Relaxed structures from a DFT study of one Cd atom on free-standing monolayer 1H-MoSe2 with one Mo vacancy

They can include metastable forms and reference structures, such as a clean host or a free molecule. Learned potentials proposed many of the starting structures, and made any amorphous part.

A slab (CdMo26Se54), relaxed in r2SCAN+rVV10:
81
Lattice="14.8664 8.5831 0 -14.8664 8.5831 0 0 0 17" pbc="T T F"
Se -3.247 1.887 5.932
Se 3.243 1.934 5.896
Se -8.288 4.786 5.88
Se -4.971 4.767 5.881
Se -1.675 4.81 5.897
Se 1.625 4.824 5.892
Se 4.915 4.78 5.878
Se 8.206 4.773 5.864
Se -9.955 7.645 5.871
Se -6.642 7.635 5.872
Se 6.572 7.643 5.866
Se 9.868 7.628 5.869
Se -3.338 7.651 5.872
Se -0.031 7.664 5.874
Se 3.275 7.66 5.867
Se -8.305 10.501 5.869
Se -5.005 10.494 5.863
Se -1.686 10.507 5.869
Se 1.628 10.51 5.862
Se 4.938 10.511 5.867
Se 8.258 10.509 5.876
Se -3.379 13.327 5.854
Se -0.04 13.363 5.861
Se 3.282 13.367 5.861
Se -1.703 16.152 5.893
Se 1.558 16.246 5.919
Se -0.002 1.936 5.995
Mo -4.954 2.863 7.544
Mo 4.921 2.87 7.541
Mo -6.632 5.73 7.535
Mo 6.568 5.735 7.528
Mo 9.855 5.718 7.524
Mo -3.343 5.759 7.539
Mo 3.284 5.772 7.538
Mo -11.59 8.61 7.541
Mo -8.29 8.602 7.525
Mo -4.995 8.598 7.528
Mo -1.685 8.61 7.531
Mo 1.625 8.615 7.53
Mo 4.928 8.607 7.526
Mo 8.22 8.596 7.525
Mo -3.357 11.439 7.526
Mo -6.651 11.451 7.527
Mo -0.025 11.459 7.523
Mo 3.278 11.454 7.521
Mo 6.59 11.46 7.531
Mo -1.731 14.257 7.51
Mo 1.624 14.293 7.522
Mo 4.92 14.322 7.539
Mo -1.609 2.938 7.59
Mo 1.638 2.948 7.576
Mo -0.029 5.78 7.551
Mo 11.523 8.518 7.554
Se 1.363 16.369 8.974
Se 3.259 1.934 9.212
Se -4.976 4.774 9.197
Se 4.925 4.787 9.194
Se 8.211 4.773 9.187
Se -1.688 4.856 9.218
Se 1.636 4.857 9.218
Se -6.639 7.64 9.187
Se 6.572 7.644 9.185
Se 9.84 7.616 9.193
Se 13.127 7.586 9.168
Se -9.946 7.651 9.191
Se -3.34 7.664 9.192
Se -0.03 7.683 9.198
Se 3.28 7.672 9.194
Se -8.289 10.503 9.194
Se -5.003 10.498 9.189
Se -1.685 10.514 9.185
Se 1.624 10.513 9.188
Se 4.935 10.508 9.184
Se 8.246 10.499 9.189
Se 11.586 10.469 9.195
Se -3.372 13.338 9.19
Se -0.054 13.373 9.178
Se 3.266 13.361 9.19
Se 6.584 13.362 9.191
Se -0.01 2.107 9.305
Cd -12.117 7.003 11.146

A slab (CdMo26Se54), relaxed in r2SCAN+rVV10:
81
Lattice="14.8664 8.5831 0 -14.8664 8.5831 0 0 0 17" pbc="T T F"
Se 9.853 7.582 5.848
Se -0.025 1.819 5.907
Se -4.952 4.744 5.859
Se -1.651 4.75 5.856
Se 1.641 4.725 5.867
Se 4.942 4.728 5.864
Se -9.878 7.583 5.891
Se -6.596 7.595 5.864
Se -3.296 7.611 5.862
Se 0 7.602 5.875
Se 3.291 7.601 5.867
Se 6.586 7.591 5.859
Se 13.142 7.625 5.886
Se -11.572 10.428 5.893
Se -8.27 10.455 5.874
Se -4.961 10.46 5.862
Se -1.636 10.486 5.872
Se 1.643 10.483 5.877
Se 4.957 10.455 5.868
Se 8.255 10.458 5.865
Se 11.55 10.458 5.855
Se -6.629 13.31 5.86
Se -3.324 13.322 5.862
Se 3.328 13.315 5.896
Se 6.621 13.313 5.871
Se 0.013 13.413 5.928
Se -13.199 7.619 6
Mo 1.659 2.826 7.537
Mo -1.677 2.85 7.515
Mo -6.594 5.689 7.527
Mo -3.309 5.701 7.517
Mo -0.004 5.689 7.533
Mo 3.304 5.69 7.52
Mo 6.592 5.685 7.522
Mo -8.227 8.547 7.535
Mo 4.949 8.546 7.524
Mo 8.23 8.544 7.521
Mo 11.482 8.546 7.503
Mo -4.949 8.553 7.522
Mo -1.648 8.565 7.527
Mo 1.645 8.562 7.53
Mo -9.921 11.415 7.536
Mo -6.616 11.41 7.523
Mo -3.312 11.411 7.52
Mo 0.003 11.449 7.541
Mo 3.316 11.396 7.536
Mo 6.614 11.406 7.528
Mo 9.911 11.422 7.519
Mo -4.985 14.265 7.519
Mo -1.724 14.307 7.547
Mo 4.991 14.256 7.549
Mo -11.499 8.532 7.575
Mo 1.74 14.306 7.59
Se -0.01 1.59 8.974
Se -4.95 4.739 9.184
Se -1.662 4.737 9.184
Se 1.651 4.731 9.184
Se 4.951 4.741 9.189
Se -9.843 7.577 9.215
Se -6.583 7.594 9.19
Se -3.299 7.609 9.18
Se -0.003 7.609 9.186
Se 3.297 7.6 9.182
Se 6.592 7.589 9.185
Se 9.869 7.583 9.185
Se 13.145 7.588 9.151
Se -11.563 10.444 9.208
Se 4.967 10.445 9.189
Se 11.554 10.44 9.173
Se -8.258 10.461 9.189
Se -4.96 10.46 9.18
Se -1.652 10.48 9.184
Se 1.646 10.473 9.193
Se 8.263 10.455 9.181
Se -6.626 13.313 9.181
Se -3.348 13.306 9.187
Se 3.363 13.278 9.217
Se 6.639 13.304 9.196
Se -0.008 13.384 9.193
Se 1.82 16.103 9.309
Cd 0.007 3.183 11.152

A slab (CdMo26Se54), relaxed in r2SCAN+rVV10:
81
Lattice="14.8664 8.5831 0 -14.8664 8.5831 0 0 0 17" pbc="T T F"
Se -0.001 1.823 5.915
Se -4.962 4.736 5.865
Se -1.662 4.733 5.869
Se 4.93 4.75 5.861
Se 1.629 4.754 5.86
Se -13.158 7.629 5.889
Se -9.873 7.589 5.852
Se -6.606 7.597 5.861
Se -3.311 7.608 5.869
Se -0.021 7.608 5.877
Se 3.274 7.616 5.864
Se 6.573 7.602 5.865
Se 9.853 7.59 5.888
Se 11.55 10.437 5.892
Se -11.572 10.464 5.86
Se -8.277 10.465 5.867
Se -4.979 10.461 5.869
Se -1.663 10.49 5.877
Se 1.615 10.493 5.872
Se 4.94 10.466 5.863
Se 8.248 10.462 5.875
Se -6.643 13.32 5.871
Se -3.35 13.322 5.894
Se 3.305 13.328 5.865
Se 6.609 13.316 5.861
Se -0.032 13.423 5.928
Se 13.165 7.624 5.987
Mo -1.682 2.835 7.539
Mo 1.656 2.855 7.521
Mo -6.612 5.692 7.524
Mo -3.325 5.697 7.522
Mo -0.017 5.695 7.536
Mo 3.288 5.707 7.52
Mo 6.572 5.696 7.528
Mo -11.501 8.551 7.508
Mo -8.248 8.551 7.524
Mo -4.969 8.553 7.526
Mo -1.666 8.57 7.532
Mo 1.627 8.573 7.529
Mo 4.927 8.56 7.523
Mo 8.205 8.553 7.535
Mo -9.931 11.428 7.522
Mo -6.635 11.413 7.528
Mo -3.337 11.403 7.535
Mo 3.291 11.417 7.522
Mo 6.595 11.417 7.525
Mo 9.9 11.422 7.537
Mo -0.024 11.457 7.541
Mo -5.013 14.263 7.547
Mo 1.706 14.316 7.549
Mo 4.966 14.271 7.521
Mo 11.474 8.539 7.57
Mo -1.762 14.316 7.587
Se -0.011 1.592 8.975
Se -4.972 4.747 9.191
Se -1.673 4.738 9.188
Se 1.641 4.744 9.188
Se 4.93 4.746 9.187
Se -9.886 7.589 9.188
Se -6.611 7.596 9.186
Se -3.317 7.608 9.184
Se -0.018 7.617 9.188
Se 3.278 7.616 9.182
Se 6.561 7.6 9.191
Se 9.821 7.584 9.214
Se -11.574 10.446 9.177
Se 11.541 10.449 9.208
Se -8.282 10.462 9.183
Se -4.987 10.453 9.19
Se -1.667 10.482 9.193
Se 1.63 10.488 9.185
Se 4.939 10.466 9.182
Se 8.237 10.467 9.19
Se -6.659 13.311 9.196
Se -3.383 13.287 9.215
Se 3.329 13.311 9.189
Se 6.607 13.319 9.183
Se -0.015 13.395 9.191
Se 1.713 16.171 9.165
Se 13.025 7.531 9.302
Cd -0.027 3.188 11.148

A slab (CdMo26Se54), relaxed in r2SCAN+rVV10:
81
Lattice="14.8664 8.5831 0 -14.8664 8.5831 0 0 0 17" pbc="T T F"
Se -0.027 2.143 6.781
Se -4.953 4.772 6.839
Se 4.941 4.752 6.837
Se 8.234 4.755 6.841
Se -1.682 4.865 6.827
Se 1.658 4.853 6.833
Se -9.835 7.595 6.833
Se -6.593 7.625 6.839
Se 3.306 7.645 6.839
Se 6.596 7.61 6.837
Se 9.861 7.612 6.834
Se 13.08 7.553 6.786
Se -3.313 7.666 6.835
Se -0.005 7.67 6.838
Se -8.281 10.488 6.837
Se -4.979 10.492 6.837
Se -1.659 10.504 6.839
Se 1.655 10.493 6.839
Se 4.981 10.466 6.835
Se 8.267 10.479 6.84
Se -3.346 13.319 6.834
Se 3.371 13.279 6.827
Se 6.639 13.328 6.838
Se 1.843 16.073 6.782
Se -3.299 1.906 6.859
Se 3.245 1.875 6.873
Se 0 13.358 6.859
Cd 0.05 0.029 8.501
Mo 4.933 2.849 8.499
Mo -4.96 2.865 8.501
Mo -1.696 2.998 8.5
Mo 1.607 2.98 8.5
Mo -6.595 5.717 8.501
Mo 3.312 5.746 8.5
Mo 6.587 5.707 8.5
Mo 9.881 5.706 8.501
Mo -3.325 5.774 8.501
Mo -0.009 5.779 8.5
Mo -11.482 8.486 8.5
Mo -8.234 8.581 8.5
Mo -4.961 8.596 8.5
Mo -1.66 8.607 8.501
Mo 1.652 8.598 8.501
Mo 4.963 8.573 8.501
Mo 8.233 8.569 8.501
Mo 11.48 8.556 8.502
Mo -6.632 11.436 8.5
Mo -3.33 11.431 8.501
Mo 0 11.44 8.501
Mo 3.337 11.401 8.5
Mo 6.623 11.427 8.501
Mo -1.717 14.25 8.501
Mo 1.747 14.201 8.5
Mo 5 14.271 8.501
Se -3.298 1.907 10.143
Se 3.245 1.874 10.125
Se 0.001 13.358 10.143
Se -0.028 2.144 10.218
Se -4.953 4.772 10.163
Se 4.94 4.751 10.162
Se 8.233 4.755 10.161
Se -1.682 4.865 10.174
Se 1.658 4.852 10.167
Se -9.835 7.595 10.167
Se -6.594 7.626 10.162
Se 3.306 7.645 10.162
Se 6.595 7.61 10.164
Se 9.86 7.611 10.169
Se 13.077 7.552 10.217
Se -3.313 7.666 10.166
Se -0.005 7.67 10.163
Se -8.283 10.488 10.162
Se -4.98 10.492 10.164
Se -1.659 10.504 10.162
Se 1.655 10.493 10.163
Se 4.981 10.466 10.166
Se 8.266 10.479 10.162
Se -3.346 13.319 10.168
Se 3.371 13.279 10.174
Se 6.639 13.329 10.163
Se 1.844 16.071 10.219

A slab (CdMo26Se54), relaxed in r2SCAN+rVV10:
81
Lattice="14.8664 8.5831 0 -14.8664 8.5831 0 0 0 17" pbc="T T F"
Se 0 2.063 6.785
Se -8.224 4.751 6.838
Se -4.943 4.766 6.84
Se -1.661 4.82 6.833
Se 1.66 4.821 6.833
Se 4.941 4.766 6.84
Se 8.221 4.751 6.838
Se -12.998 7.533 6.782
Se 12.997 7.533 6.782
Se -9.815 7.606 6.828
Se -6.574 7.618 6.835
Se -3.293 7.648 6.837
Se 3.291 7.648 6.838
Se 6.571 7.618 6.835
Se 9.813 7.606 6.827
Se -0.001 7.657 6.841
Se -8.259 10.485 6.839
Se -4.968 10.479 6.84
Se -1.645 10.51 6.838
Se 1.643 10.51 6.839
Se 4.966 10.48 6.841
Se 8.257 10.485 6.839
Se -3.374 13.301 6.833
Se 3.371 13.302 6.834
Se -11.568 10.485 6.859
Se 11.566 10.485 6.859
Se -0.001 13.416 6.874
Mo -1.67 2.945 8.501
Mo 1.668 2.945 8.501
Mo -9.86 5.7 8.501
Mo -6.585 5.716 8.501
Mo 6.583 5.716 8.501
Mo 9.857 5.699 8.501
Mo -3.304 5.751 8.5
Mo -0.001 5.754 8.501
Mo 3.303 5.751 8.501
Mo -11.426 8.552 8.501
Mo -8.206 8.574 8.501
Mo -4.944 8.58 8.501
Mo -1.649 8.607 8.501
Mo 1.647 8.607 8.501
Mo 4.942 8.58 8.502
Mo 8.204 8.574 8.501
Mo 11.424 8.552 8.5
Mo -9.907 11.444 8.501
Mo -6.621 11.435 8.501
Mo -3.321 11.422 8.501
Mo 3.318 11.423 8.502
Mo 6.618 11.435 8.502
Mo 9.905 11.444 8.501
Mo -0.001 11.467 8.501
Mo -1.778 14.282 8.5
Mo 1.775 14.281 8.5
Cd -0.001 17.109 8.501
Se -11.569 10.485 10.143
Se 11.566 10.485 10.142
Se -0.001 13.417 10.126
Se -0.001 2.066 10.217
Se -8.224 4.751 10.164
Se -4.942 4.766 10.162
Se -1.662 4.82 10.168
Se 1.66 4.821 10.168
Se 4.94 4.766 10.162
Se 8.222 4.751 10.164
Se -13 7.534 10.218
Se 12.997 7.534 10.218
Se -9.815 7.606 10.175
Se -6.574 7.618 10.167
Se -3.293 7.648 10.164
Se 3.291 7.648 10.165
Se 6.572 7.618 10.167
Se 9.813 7.606 10.174
Se -0.001 7.657 10.161
Se -8.26 10.485 10.163
Se -4.968 10.479 10.162
Se -1.645 10.51 10.164
Se 1.642 10.51 10.164
Se 4.966 10.48 10.163
Se 8.258 10.485 10.163
Se -3.373 13.302 10.168
Se 3.37 13.303 10.168

A slab (Mo26Se54), relaxed in r2SCAN+rVV10:
80
Lattice="14.8664 8.5831 0 -14.8664 8.5831 0 0 0 17" pbc="T T F"
Se -0.002 2.039 6.832
Se -4.957 4.758 6.842
Se -1.667 4.835 6.84
Se 1.662 4.835 6.84
Se 4.953 4.759 6.841
Se -9.954 7.618 6.848
Se -6.632 7.623 6.844
Se -3.325 7.647 6.838
Se 3.32 7.647 6.838
Se 6.628 7.624 6.844
Se 9.95 7.619 6.85
Se -0.002 7.658 6.837
Se -8.288 10.483 6.841
Se -4.979 10.488 6.839
Se -1.666 10.482 6.839
Se 1.661 10.482 6.839
Se 4.975 10.488 6.839
Se 8.285 10.483 6.842
Se -6.609 13.346 6.842
Se -3.31 13.332 6.834
Se -0.003 13.305 6.829
Se 3.305 13.332 6.833
Se 6.605 13.345 6.842
Se -3.244 1.888 6.856
Se 3.239 1.888 6.854
Se -1.548 16.185 6.884
Se 1.545 16.185 6.883
Mo -4.928 2.846 8.5
Mo 4.923 2.846 8.498
Mo -1.614 2.934 8.499
Mo 1.61 2.934 8.499
Mo -6.614 5.713 8.5
Mo 6.61 5.713 8.5
Mo -3.328 5.753 8.5
Mo -0.002 5.77 8.499
Mo 3.323 5.753 8.499
Mo -11.641 8.538 8.499
Mo 11.636 8.538 8.501
Mo -8.288 8.578 8.499
Mo -4.979 8.587 8.5
Mo -1.664 8.589 8.5
Mo 1.659 8.589 8.5
Mo 4.975 8.587 8.5
Mo 8.284 8.578 8.5
Mo -6.628 11.438 8.499
Mo -3.321 11.43 8.5
Mo -0.002 11.417 8.5
Mo 3.316 11.429 8.5
Mo 6.624 11.438 8.5
Mo -1.641 14.24 8.501
Mo 1.636 14.241 8.499
Mo -4.946 14.292 8.5
Mo 4.942 14.292 8.5
Se -3.243 1.889 10.144
Se 3.239 1.888 10.142
Se -1.551 16.184 10.117
Se 1.545 16.184 10.116
Se -0.003 2.04 10.166
Se -4.957 4.758 10.158
Se -1.666 4.835 10.159
Se 1.662 4.834 10.158
Se 4.952 4.758 10.157
Se -9.954 7.619 10.15
Se -6.632 7.624 10.155
Se -3.325 7.647 10.162
Se 3.321 7.647 10.162
Se 6.627 7.623 10.155
Se 9.949 7.618 10.151
Se -0.002 7.657 10.163
Se -8.29 10.483 10.156
Se -4.98 10.488 10.16
Se -1.666 10.482 10.161
Se 1.661 10.482 10.161
Se 4.975 10.488 10.16
Se 8.285 10.483 10.158
Se -6.609 13.345 10.157
Se -3.31 13.332 10.167
Se -0.002 13.305 10.171
Se 3.306 13.332 10.166
Se 6.605 13.346 10.157
